Relaxed point defects in CoNiAl2 (Fm-3m)

Each is one defect in a periodic cell, named by the atoms that it adds and removes. Nearby atoms may have rearranged, and its site needn't be the most stable one. Unless it was free, the lattice is the bulk crystal's, which may come from another functional.

One Co vacancy (Al32Co15Ni16, net moment 17.3 μB), relaxed in r2SCAN:
63
Lattice="-5.7207 5.7207 -5.7207 5.7207 5.7207 -5.7207 5.7207 -5.7207 -5.7207" pbc="T T T"
Al 4.287 4.287 -12.866
Co 2.842 2.842 -11.441
Ni 5.721 2.86 -11.441
Ni 2.86 5.721 -11.441
Al 1.401 1.401 -10.04
Al 4.296 1.434 -10.008
Al 7.146 1.434 -10.008
Al 1.434 4.296 -10.008
Al 4.287 4.287 -10.016
Al 1.434 7.146 -10.008
Co 2.842 0 -8.6
Ni 5.721 0 -8.581
Co 8.6 0 -8.6
Co 0 2.842 -8.6
Ni 2.86 2.86 -8.581
Co 5.721 2.879 -8.562
Ni 0 5.721 -8.581
Co 2.879 5.721 -8.562
Co 0 8.6 -8.6
Ni 0 0 -8.542
Al 4.287 -1.425 -7.154
Al 7.154 -1.425 -7.154
Al 4.287 1.425 -7.154
Al 7.154 1.425 -7.154
Al -1.425 4.287 -7.154
Al 1.425 4.287 -7.154
Al -1.425 7.154 -7.154
Al 1.425 7.154 -7.154
Al 1.434 -1.434 -7.146
Al -1.434 1.434 -7.146
Al 1.434 1.434 -7.146
Al 4.319 4.319 -7.122
Co 2.879 -2.879 -5.721
Ni 5.721 -2.821 -5.721
Co 0 0 -5.721
Ni 2.86 0 -5.721
Co 5.721 0 -5.721
Ni 5.721 2.821 -5.721
Co -2.879 2.879 -5.721
Ni 0 2.86 -5.721
Co 2.879 2.879 -5.721
Ni -2.821 5.721 -5.721
Co 0 5.721 -5.721
Ni 2.821 5.721 -5.721
Al 4.319 -4.319 -4.319
Al 1.434 -1.434 -4.296
Al 4.287 -1.425 -4.287
Al -1.434 1.434 -4.296
Al 1.434 1.434 -4.296
Al 4.287 1.425 -4.287
Al -4.319 4.319 -4.319
Al -1.425 4.287 -4.287
Al 1.425 4.287 -4.287
Al 4.319 4.319 -4.319
Ni 2.86 -2.86 -2.86
Ni 0 0 -2.9
Ni -2.86 2.86 -2.86
Ni 2.86 2.86 -2.86
Co 2.842 0 -2.842
Co 0 2.842 -2.842
Al 1.401 -1.401 -1.401
Al -1.401 1.401 -1.401
Al 1.401 1.401 -1.401

One Ni vacancy (Al32Co16Ni15, net moment 17.6 μB), relaxed in r2SCAN:
63
Lattice="-5.7207 5.7207 -5.7207 5.7207 5.7207 -5.7207 5.7207 -5.7207 -5.7207" pbc="T T T"
Al 4.295 4.295 -15.73
Al 7.146 1.432 -12.867
Al 4.295 4.295 -12.873
Al 7.146 4.289 -12.867
Al 1.432 7.146 -12.867
Al 4.289 7.146 -12.867
Co 2.86 2.86 -11.486
Ni 2.86 0.017 -11.425
Ni 0.017 2.86 -11.425
Ni 5.704 2.86 -11.425
Ni 2.86 5.704 -11.425
Al 7.146 -1.425 -10.009
Al 7.153 1.425 -10.016
Al 10.009 1.425 -10.016
Al 1.473 1.473 -9.968
Al 4.248 1.473 -9.968
Al 1.473 4.248 -9.968
Al 4.248 4.248 -9.968
Al -1.425 7.146 -10.009
Al 1.425 7.153 -10.016
Al 1.425 10.009 -10.016
Ni 0.017 0.017 -8.581
Co 2.86 -0.045 -8.581
Ni 5.704 0.017 -8.581
Co 8.581 0 -8.581
Co -0.045 2.86 -8.581
Co 5.766 2.86 -8.581
Ni 0.017 5.704 -8.581
Ni 5.704 5.704 -8.581
Co 2.86 5.766 -8.581
Co 0 8.581 -8.581
Al 7.146 -1.425 -7.153
Al 1.473 1.473 -7.194
Al 4.248 1.473 -7.194
Al 1.473 4.248 -7.194
Al 4.248 4.248 -7.194
Al -1.425 7.146 -7.153
Al 4.295 -4.289 -7.146
Al 4.295 -1.432 -7.146
Al -4.289 4.295 -7.146
Al -1.432 4.295 -7.146
Co 2.86 -2.86 -5.721
Co 0 0 -5.721
Ni 2.86 0.017 -5.737
Co 5.721 0 -5.721
Co -2.86 2.86 -5.721
Ni 0.017 2.86 -5.737
Co 2.86 2.86 -5.675
Ni 5.704 2.86 -5.737
Co 0 5.721 -5.721
Ni 2.86 5.704 -5.737
Al 1.432 -1.425 -4.295
Al 4.289 -1.425 -4.295
Al -1.425 1.432 -4.295
Al 1.425 1.425 -4.289
Al -1.425 4.289 -4.295
Ni 2.86 -2.86 -2.86
Co 2.86 0 -2.86
Ni -2.86 2.86 -2.86
Co 0 2.86 -2.86
Ni 2.86 2.86 -2.86
Al 1.425 1.425 -1.432
Co 0 0 0

One Al vacancy (Al31Co16Ni16, net moment 18.4 μB), relaxed in r2SCAN:
63
Lattice="-5.7207 5.7207 -5.7207 5.7207 5.7207 -5.7207 5.7207 -5.7207 -5.7207" pbc="T T T"
Al 4.3 4.3 -15.729
Ni 5.717 5.717 -14.298
Al 4.281 1.428 -12.862
Al 1.428 4.281 -12.862
Al 4.285 4.285 -12.866
Al 1.43 1.43 -12.836
Co 0.012 0.012 -11.429
Ni 8.58 0.001 -11.44
Co 2.848 2.848 -11.429
Ni 5.722 2.859 -11.44
Ni 2.859 5.722 -11.44
Co 5.719 5.719 -11.44
Ni 0.001 8.58 -11.44
Al 1.43 -1.395 -10.011
Al 4.281 -1.421 -10.014
Al -1.395 1.43 -10.011
Al 4.255 1.43 -10.011
Al 7.151 1.43 -10.011
Al -1.421 4.281 -10.014
Al 1.43 4.255 -10.011
Al 4.281 4.281 -10.009
Al 1.43 7.151 -10.011
Co 2.848 0.012 -8.593
Ni 5.722 0.001 -8.582
Co 8.579 -0.001 -8.58
Co 0.012 2.848 -8.593
Ni 2.864 2.864 -8.578
Co 5.722 2.862 -8.58
Ni 8.58 2.859 -8.582
Ni 0.001 5.722 -8.582
Co 2.862 5.722 -8.58
Co -0.001 8.579 -8.58
Ni 2.859 8.58 -8.582
Al 1.428 -1.421 -7.16
Al 4.285 -1.424 -7.157
Al -1.421 1.428 -7.16
Al 1.43 1.43 -7.186
Al 4.281 1.433 -7.16
Al 7.151 1.43 -7.151
Al -1.424 4.285 -7.157
Al 1.433 4.281 -7.16
Al 1.43 7.151 -7.151
Al 4.3 -4.288 -7.141
Al -4.288 4.3 -7.141
Al 4.296 4.296 -7.145
Co 2.859 -2.859 -5.722
Ni 5.717 -2.857 -5.724
Ni 2.859 0.001 -5.72
Co 5.719 0.002 -5.722
Co -2.859 2.859 -5.722
Ni 0.001 2.859 -5.72
Co 2.862 2.862 -5.719
Ni -2.857 5.717 -5.724
Co 0.002 5.719 -5.722
Al 1.43 -1.43 -4.29
Al -1.43 1.43 -4.29
Al 1.43 1.43 -4.29
Al 4.29 1.43 -4.29
Al 1.43 4.29 -4.29
Ni 0.001 0.001 -2.861
Co 2.862 -0.001 -2.862
Co -0.001 2.862 -2.862
Ni 2.859 2.859 -2.861
